Relaxed crystal structures

TlLaS2 (R-3m), relaxed in r2SCAN:
{"group": "R-3m", "cell": {"a": 4.279, "c": 22.26}, "sites": [["Tl", "3a", 0, 0, 0], ["La", "3b", 0, 0, 0.5], ["S", "6c", 0, 0, 0.2355]]}
